Relaxed structures: P21/m MoTe2(001) on Fm-3m Li2Te(111)

6 cells of MoTe2(001) on 7 of Li2Te(111), with [130] along [2-31]; the film is strained by +0.1% and −4.2% in the plane and +3.6% along its normal. The learned potential PET-MAD placed the film on the substrate, for up to three pairs of terminations. DFT then relaxed up to 6 Å on each side of the interface, with the rest of the substrate held and the rest of the film rigid, and the same atoms of each slab alone.

The interface (70 Li, 24 Mo and 83 Te atoms), relaxed in r2SCAN+rVV10:
177
Lattice="-2.2925 11.9119 0 -9.1698 -7.9413 0 0 0 44.8" pbc="T T F"
Li -9.163 -2.644 7.162
Li -4.578 -2.644 7.162
Li -6.871 1.326 7.162
Li -2.286 1.327 7.162
Li -9.163 5.297 7.162
Li -4.578 5.297 7.162
Li -2.286 9.268 7.162
Te -9.165 -5.293 7.83
Te -6.872 -1.322 7.83
Te -2.288 -1.322 7.83
Te -9.165 2.649 7.83
Te -4.58 2.649 7.83
Te -6.872 6.619 7.83
Te -2.288 6.619 7.83
Li -6.87 -3.966 8.795
Li -9.162 0.005 8.795
Li -4.577 0.005 8.795
Li -11.455 3.975 8.795
Li -6.87 3.975 8.795
Li -2.285 3.975 8.795
Li -4.577 7.946 8.795
Li -9.171 -5.295 10.641
Li -6.878 -1.324 10.641
Li -2.293 -1.324 10.641
Li -9.171 2.646 10.641
Li -4.586 2.646 10.641
Li -6.878 6.617 10.641
Li -2.293 6.617 10.641
Te -6.877 -3.971 11.579
Te -9.17 0 11.579
Te -4.585 0 11.579
Te 0 0 11.579
Te -6.877 3.971 11.579
Te -2.292 3.971 11.579
Te -4.585 7.941 11.579
Li -9.17 -2.647 12.515
Li -4.585 -2.647 12.515
Li -6.877 1.323 12.515
Li -2.292 1.323 12.515
Li -9.17 5.294 12.515
Li -4.585 5.294 12.515
Li -2.292 9.265 12.515
Li -6.877 -3.971 14.386
Li -9.17 0 14.386
Li -4.585 0 14.386
Li 0 0 14.386
Li -6.877 3.971 14.386
Li -2.292 3.971 14.386
Li -4.585 7.941 14.386
Te -9.17 -2.647 15.322
Te -4.585 -2.647 15.322
Te -6.877 1.323 15.322
Te -2.292 1.323 15.322
Te -9.17 5.294 15.322
Te -4.585 5.294 15.322
Te -2.292 9.265 15.322
Li -9.17 -5.294 16.258
Li -6.877 -1.324 16.258
Li -2.292 -1.324 16.258
Li -9.17 2.647 16.258
Li -4.585 2.647 16.258
Li -6.877 6.618 16.258
Li -2.292 6.618 16.258
Li -9.17 -2.647 18.13
Li -4.585 -2.647 18.13
Li -6.877 1.323 18.13
Li -2.292 1.323 18.13
Li -9.17 5.294 18.13
Li -4.585 5.294 18.13
Li -2.292 9.265 18.13
Te -6.882 -1.324 19.039
Te -4.581 2.648 19.049
Te -6.872 6.615 19.035
Te -9.175 -5.295 19.059
Te -2.295 -1.323 19.052
Te -9.173 2.65 19.052
Te -2.293 6.618 19.058
Li -6.867 -3.976 19.974
Li -9.17 0.004 20
Li -4.596 0.001 19.988
Li -0.007 -0.003 20.015
Li -6.874 3.971 19.987
Li -2.296 3.975 20.026
Li -4.587 7.943 20.003
Li -6.87 -1.329 21.829
Li -2.324 -1.332 21.85
Li -9.157 2.649 21.849
Li -4.587 2.655 21.847
Li -6.85 6.617 21.822
Li -9.177 -5.298 21.86
Li -2.315 6.612 21.858
Te -6.842 -3.983 22.756
Te -9.164 0.007 22.802
Te -4.619 -0.011 22.783
Te -0.014 -0.003 22.829
Te -6.855 3.976 22.785
Te -2.305 3.979 22.85
Te -4.604 7.942 22.807
Li -9.147 -2.658 23.503
Li -9.156 5.279 23.52
Li -2.305 9.268 23.507
Li -6.89 1.319 23.643
Li -2.313 1.321 23.564
Li -4.592 -2.678 23.748
Li -4.577 5.348 23.741
Te -8.051 -3.901 26.426
Te -10.309 -1.269 26.411
Te -3.356 0.095 26.404
Te -5.683 2.684 26.38
Te -8.014 5.378 26.378
Te -3.379 9.371 26.385
Te -4.603 -3.25 26.915
Te -4.573 5.979 26.925
Te -9.167 -7.21 26.997
Te -6.893 -0.621 26.952
Te -9.164 2.038 26.956
Te -2.283 3.343 27.006
Mo -6.405 4.421 28.321
Mo -6.411 -4.823 28.351
Mo -8.712 -2.165 28.39
Mo -1.798 -0.861 28.376
Mo -4.098 1.77 28.38
Mo -1.816 8.412 28.356
Mo -4.614 -0.974 28.549
Mo -4.616 8.284 28.52
Mo -9.203 -4.929 28.627
Mo -6.895 1.665 28.567
Mo -9.196 4.328 28.569
Mo -2.326 5.636 28.59
Te -6.422 6.718 29.918
Te -6.422 -2.537 29.954
Te -8.725 0.12 29.969
Te -1.847 1.416 29.997
Te -11.003 2.756 29.971
Te -4.152 4.073 29.961
Te -3.03 -1.932 30.514
Te -5.315 0.721 30.541
Te -7.584 3.396 30.524
Te -3.038 7.374 30.524
Te -7.575 -5.87 30.556
Te -9.905 -3.209 30.581
Te -5.422 -3.983 33.648
Te -7.714 -1.336 33.648
Te -0.837 -0.013 33.648
Te -10.007 1.311 33.648
Te -3.129 2.634 33.648
Te -5.422 5.281 33.648
Te -8.848 -4.634 34.191
Te -4.263 -0.664 34.191
Te -6.556 1.984 34.191
Te -8.848 4.631 34.191
Te -1.971 5.954 34.191
Te -4.263 8.601 34.191
Mo -7.036 -3.068 35.622
Mo -9.328 -0.421 35.622
Mo -2.451 0.903 35.622
Mo -4.744 3.55 35.622
Mo -7.036 6.197 35.622
Mo -2.451 10.168 35.622
Mo -8.805 -6.913 35.826
Mo -4.22 -2.943 35.826
Mo -6.513 -0.296 35.826
Mo -8.805 2.352 35.826
Mo -1.928 3.675 35.826
Mo -4.22 6.322 35.826
Te -6.999 -5.35 37.271
Te -9.291 -2.703 37.271
Te -2.414 -1.379 37.271
Te -4.707 1.268 37.271
Te -6.999 3.915 37.271
Te -2.414 7.885 37.271
Te -5.837 -2.027 37.801
Te -8.13 0.62 37.801
Te -1.252 1.944 37.801
Te -10.422 3.267 37.801
Te -3.545 4.591 37.801
Te -5.837 7.238 37.801

The strained slab of P21/m MoTe2(001) alone (24 Mo and 48 Te atoms), relaxed in r2SCAN+rVV10:
72
Lattice="-2.2925 11.9119 0 -9.1698 -7.9413 0 0 0 25.6" pbc="T T F"
Te -8.058 -3.95 7.047
Te -10.35 -1.303 7.046
Te -3.473 0.021 7.046
Te -5.766 2.667 7.047
Te -8.058 5.315 7.046
Te -3.473 9.285 7.047
Te -9.235 -7.287 7.614
Te -4.649 -3.317 7.614
Te -6.942 -0.669 7.614
Te -9.234 1.977 7.614
Te -2.357 3.301 7.614
Te -4.65 5.949 7.614
Mo -6.466 -4.886 9.014
Mo -8.76 -2.237 9.013
Mo -1.883 -0.913 9.014
Mo -4.173 1.732 9.013
Mo -6.468 4.381 9.013
Mo -1.881 8.35 9.013
Mo -9.26 -4.998 9.223
Mo -4.676 -1.028 9.222
Mo -6.968 1.62 9.223
Mo -9.261 4.267 9.221
Mo -2.384 5.59 9.221
Mo -4.675 8.238 9.223
Te -6.492 -2.595 10.614
Te -8.785 0.051 10.613
Te -1.908 1.375 10.613
Te -11.077 2.699 10.614
Te -4.199 4.022 10.614
Te -6.493 6.669 10.613
Te -7.672 -5.936 11.192
Te -9.965 -3.288 11.192
Te -3.088 -1.964 11.192
Te -5.379 0.682 11.192
Te -7.672 3.33 11.191
Te -3.087 7.299 11.191
Te -5.687 -4.214 14.316
Te -7.98 -1.567 14.316
Te -1.103 -0.244 14.316
Te -10.272 1.08 14.316
Te -3.395 2.403 14.316
Te -5.687 5.05 14.316
Te -9.114 -4.865 14.86
Te -4.529 -0.894 14.86
Te -6.821 1.753 14.86
Te -9.114 4.4 14.86
Te -2.236 5.723 14.86
Te -4.529 8.37 14.86
Mo -7.301 -3.299 16.291
Mo -9.594 -0.652 16.291
Mo -2.717 0.672 16.291
Mo -5.009 3.319 16.291
Mo -7.301 5.966 16.291
Mo -2.717 9.937 16.291
Mo -9.07 -7.144 16.494
Mo -4.486 -3.174 16.494
Mo -6.778 -0.526 16.494
Mo -9.07 2.121 16.494
Mo -2.193 3.444 16.494
Mo -4.486 6.091 16.494
Te -7.264 -5.581 17.94
Te -9.557 -2.934 17.94
Te -2.68 -1.61 17.94
Te -4.972 1.037 17.94
Te -7.264 3.684 17.94
Te -2.68 7.654 17.94
Te -6.103 -2.258 18.47
Te -8.395 0.389 18.47
Te -1.518 1.713 18.47
Te -10.688 3.036 18.47
Te -3.81 4.36 18.47
Te -6.103 7.007 18.47

The interface (70 Li, 24 Mo and 83 Te atoms), relaxed in r2SCAN+rVV10:
177
Lattice="-2.2925 11.9119 0 -9.1698 -7.9413 0 0 0 44.8" pbc="T T F"
Li -9.163 -2.644 7.171
Li -4.578 -2.644 7.171
Li -6.871 1.326 7.171
Li -2.286 1.327 7.171
Li -9.163 5.297 7.171
Li -4.578 5.297 7.171
Li -2.286 9.268 7.171
Te -9.165 -5.293 7.838
Te -6.872 -1.322 7.838
Te -2.288 -1.322 7.838
Te -9.165 2.649 7.838
Te -4.58 2.649 7.838
Te -6.872 6.619 7.838
Te -2.288 6.619 7.838
Li -6.87 -3.966 8.804
Li -9.162 0.005 8.804
Li -4.577 0.005 8.804
Li -11.455 3.975 8.804
Li -6.87 3.975 8.804
Li -2.285 3.975 8.804
Li -4.577 7.946 8.804
Li -9.171 -5.295 10.65
Li -6.878 -1.324 10.65
Li -2.293 -1.324 10.65
Li -9.171 2.646 10.65
Li -4.586 2.646 10.65
Li -6.878 6.617 10.65
Li -2.293 6.617 10.65
Te -6.877 -3.971 11.587
Te -9.17 0 11.587
Te -4.585 0 11.587
Te 0 0 11.587
Te -6.877 3.971 11.587
Te -2.292 3.971 11.587
Te -4.585 7.941 11.587
Li -9.17 -2.647 12.523
Li -4.585 -2.647 12.523
Li -6.877 1.323 12.523
Li -2.292 1.323 12.523
Li -9.17 5.294 12.523
Li -4.585 5.294 12.523
Li -2.292 9.265 12.523
Li -6.877 -3.971 14.395
Li -9.17 0 14.395
Li -4.585 0 14.395
Li 0 0 14.395
Li -6.877 3.971 14.395
Li -2.292 3.971 14.395
Li -4.585 7.941 14.395
Te -9.17 -2.647 15.331
Te -4.585 -2.647 15.331
Te -6.877 1.323 15.331
Te -2.292 1.323 15.331
Te -9.17 5.294 15.331
Te -4.585 5.294 15.331
Te -2.292 9.265 15.331
Li -9.17 -5.294 16.267
Li -6.877 -1.324 16.267
Li -2.292 -1.324 16.267
Li -9.17 2.647 16.267
Li -4.585 2.647 16.267
Li -6.877 6.618 16.267
Li -2.292 6.618 16.267
Li -9.17 -2.647 18.139
Li -4.585 -2.647 18.139
Li -6.877 1.323 18.139
Li -2.292 1.323 18.139
Li -9.17 5.294 18.139
Li -4.585 5.294 18.139
Li -2.292 9.265 18.139
Te -6.871 6.615 19.049
Te -9.176 -5.294 19.072
Te -6.88 -1.323 19.051
Te -2.293 -1.325 19.073
Te -4.576 2.647 19.065
Te -9.172 2.651 19.064
Te -2.296 6.617 19.073
Li -6.869 -3.976 19.978
Li -9.172 0.001 20.009
Li -4.591 0.001 20.005
Li -0.005 0 20.032
Li -6.869 3.968 19.992
Li -2.293 3.978 20.043
Li -4.588 7.941 20.023
Li -6.865 -1.325 21.832
Li -6.841 6.615 21.831
Li -9.184 -5.299 21.868
Li -2.314 -1.329 21.873
Li -9.166 2.646 21.852
Li -4.566 2.658 21.86
Li -2.318 6.614 21.873
Te -6.847 -3.983 22.763
Te -9.167 0.007 22.811
Te -4.608 -0.009 22.812
Te -6.847 3.968 22.794
Te -4.603 7.935 22.849
Te -0.005 0.004 22.854
Te -2.296 3.987 22.887
Li -9.138 -2.642 23.496
Li -9.141 5.28 23.495
Li -6.886 1.319 23.576
Li -2.301 1.333 23.634
Li -2.292 9.272 23.551
Li -4.609 -2.687 23.731
Li -4.589 5.325 23.794
Te -10.28 -1.473 26.438
Te -5.693 2.512 26.406
Te -8.029 5.189 26.414
Te -3.365 9.171 26.449
Te -8.025 -4.093 26.458
Te -3.355 -0.089 26.464
Te -4.518 -3.368 26.976
Te -6.808 -0.749 26.981
Te -9.115 1.895 26.985
Te -2.212 3.199 27.04
Te -4.512 5.857 26.968
Te -9.114 -7.361 27.056
Mo -7.295 -5.789 28.421
Mo -9.586 -3.156 28.438
Mo -2.685 -1.833 28.41
Mo -4.994 0.825 28.401
Mo -7.291 3.473 28.36
Mo -2.694 7.421 28.388
Mo -6.789 -3.026 28.608
Mo -9.071 -0.395 28.6
Mo -4.491 3.567 28.592
Mo -6.793 6.243 28.567
Mo -2.19 10.197 28.638
Mo -2.197 0.923 28.672
Te -9.544 -5.436 30.049
Te -4.965 -1.466 29.995
Te -7.264 1.19 29.979
Te -9.534 3.826 30.005
Te -2.691 5.142 30.006
Te -4.97 7.78 29.98
Te -6.1 4.52 30.54
Te -6.061 -4.737 30.57
Te -8.359 -2.086 30.589
Te -1.5 -0.806 30.617
Te -10.668 0.518 30.579
Te -3.816 1.874 30.599
Te -8.266 -6.641 33.683
Te -3.682 -2.67 33.683
Te -5.974 -0.023 33.683
Te -8.266 2.624 33.683
Te -1.389 3.948 33.683
Te -3.682 6.595 33.683
Te -7.139 -3.352 34.222
Te -9.431 -0.705 34.222
Te -2.554 0.619 34.222
Te -4.846 3.266 34.222
Te -7.139 5.913 34.222
Te -2.554 9.884 34.222
Mo -8.944 -4.914 35.661
Mo -4.359 -0.943 35.661
Mo -6.651 1.704 35.661
Mo -8.944 4.351 35.661
Mo -2.067 5.675 35.661
Mo -4.359 8.322 35.661
Mo -4.88 -3.718 35.857
Mo -7.173 -1.071 35.857
Mo -0.295 0.253 35.857
Mo -9.465 1.576 35.857
Mo -2.588 2.9 35.857
Mo -4.88 5.547 35.857
Te -6.688 -5.285 37.31
Te -8.981 -2.638 37.31
Te -2.103 -1.315 37.31
Te -4.396 1.333 37.31
Te -6.688 3.98 37.31
Te -2.103 7.95 37.31
Te -5.562 -1.99 37.831
Te -7.854 0.657 37.831
Te -0.977 1.981 37.831
Te -10.146 3.304 37.831
Te -3.269 4.628 37.831
Te -5.562 7.275 37.831

The strained slab of P21/m MoTe2(001) alone (24 Mo and 48 Te atoms), relaxed in r2SCAN+rVV10:
72
Lattice="-2.2925 11.9119 0 -9.1698 -7.9413 0 0 0 25.6" pbc="T T F"
Te -8.099 -4.19 7.039
Te -10.391 -1.543 7.039
Te -3.514 -0.22 7.039
Te -5.807 2.428 7.039
Te -8.099 5.074 7.039
Te -3.515 9.046 7.039
Te -9.221 -7.476 7.608
Te -4.636 -3.505 7.607
Te -6.928 -0.859 7.608
Te -9.221 1.789 7.608
Te -2.343 3.112 7.607
Te -4.636 5.759 7.607
Mo -7.402 -5.906 9.003
Mo -9.695 -3.259 9.004
Mo -2.818 -1.935 9.004
Mo -5.11 0.712 9.003
Mo -7.403 3.359 9.004
Mo -2.817 7.33 9.003
Mo -6.9 -3.146 9.22
Mo -9.191 -0.5 9.22
Mo -2.314 0.824 9.22
Mo -4.608 3.472 9.22
Mo -6.898 6.117 9.22
Mo -2.316 10.09 9.22
Te -5.082 -1.576 10.607
Te -7.374 1.071 10.607
Te -0.496 2.394 10.607
Te -9.667 3.719 10.607
Te -2.789 5.042 10.606
Te -5.081 7.689 10.607
Te -6.21 -4.87 11.187
Te -8.502 -2.222 11.187
Te -1.625 -0.898 11.187
Te -3.918 1.749 11.187
Te -6.21 4.396 11.188
Te -1.625 8.366 11.187
Te -8.823 -7.126 14.313
Te -4.238 -3.155 14.313
Te -6.53 -0.508 14.313
Te -8.823 2.139 14.313
Te -1.945 3.463 14.313
Te -4.238 6.11 14.313
Te -7.695 -3.837 14.852
Te -9.987 -1.19 14.852
Te -3.11 0.134 14.852
Te -5.402 2.781 14.852
Te -7.695 5.428 14.852
Te -3.11 9.399 14.852
Mo -9.5 -5.399 16.291
Mo -4.915 -1.428 16.291
Mo -7.208 1.219 16.291
Mo -9.5 3.866 16.291
Mo -2.623 5.19 16.291
Mo -4.915 7.837 16.291
Mo -5.437 -4.203 16.487
Mo -7.729 -1.556 16.487
Mo -0.852 -0.232 16.487
Mo -10.021 1.091 16.487
Mo -3.144 2.415 16.487
Mo -5.437 5.062 16.487
Te -7.244 -5.77 17.94
Te -9.537 -3.123 17.94
Te -2.659 -1.799 17.94
Te -4.952 0.848 17.94
Te -7.244 3.495 17.94
Te -2.659 7.465 17.94
Te -6.118 -2.475 18.461
Te -8.41 0.172 18.461
Te -1.533 1.496 18.461
Te -10.703 2.82 18.461
Te -3.825 4.143 18.461
Te -6.118 6.79 18.461
